Relaxed surfaces of Sc2NiSi2 (C2/m)

Miller indices refer to the conventional cell with roughly a = 9.8 Å, b = 4.0 Å, c = 9.4 Å, beta = 118.0°. A slab's termination, or an adsorbate's site, needn't be the most stable one. Unless it was free, the lattice is the bulk crystal's, which may come from another functional.

A (20-1) slab (6 Ni, 12 Sc and 12 Si atoms, net moment 2.7 μB), relaxed in r2SCAN:
30
Lattice="3.98 0 0 1.99 8.3332 0 0 0 27.7417" pbc="T T F"
Sc 1.99 5.599 7.612
Sc 3.98 0.996 7.792
Si 3.98 3.743 7.82
Si 3.98 7.392 8.24
Ni 1.99 2.943 8.546
Ni 3.98 5.446 9.544
Si 1.99 0.953 9.731
Si 1.99 4.634 10.31
Sc 1.99 7.426 10.324
Sc 3.98 2.646 10.572
Sc 3.98 5.447 12.314
Si 1.99 3.439 12.487
Sc 1.99 0.68 12.568
Si 1.99 7.102 13.161
Ni 3.98 2.826 13.458
Ni 1.99 5.027 14.284
Si 3.98 0.751 14.58
Sc 3.98 7.173 15.174
Si 3.98 4.415 15.255
Sc 1.99 2.407 15.428
Sc 1.99 5.208 17.17
Sc 3.98 0.427 17.418
Si 3.98 3.219 17.432
Si 3.98 6.9 18.011
Ni 1.99 2.407 18.198
Ni 3.98 4.911 19.196
Si 1.99 0.461 19.502
Si 1.99 4.111 19.922
Sc 1.99 6.857 19.95
Sc 3.98 2.254 20.13

A (001) slab (4 Ni, 8 Sc and 8 Si atoms, net moment 1.9 μB), relaxed in r2SCAN with the first 8 atoms held:
20
Lattice="3.98 0 0 1.99 4.8632 0 0 0 29.8429" pbc="T T F"
Si 3.98 1.079 12.039
Sc 3.98 3.927 12.201
Sc 1.99 1.759 13.908
Si 1.99 4.607 14.07
Sc 3.98 3.843 15.773
Ni 3.98 0.998 16.051
Si 1.99 1.932 16.676
Si 1.99 4.165 17.757
Sc 1.99 3.568 7.55
Ni 1.99 0.615 8.139
Si 3.98 1.617 8.109
Si 3.98 3.707 9.47
Ni 1.99 4.745 9.997
Sc 1.99 1.889 10.368
Ni 1.99 0.235 18.387
Sc 3.98 2.248 18.647
Si 1.99 1.48 20.389
Sc 1.99 4.328 20.521
Sc 3.98 2.09 22.263
Si 1.99 0.153 22.38
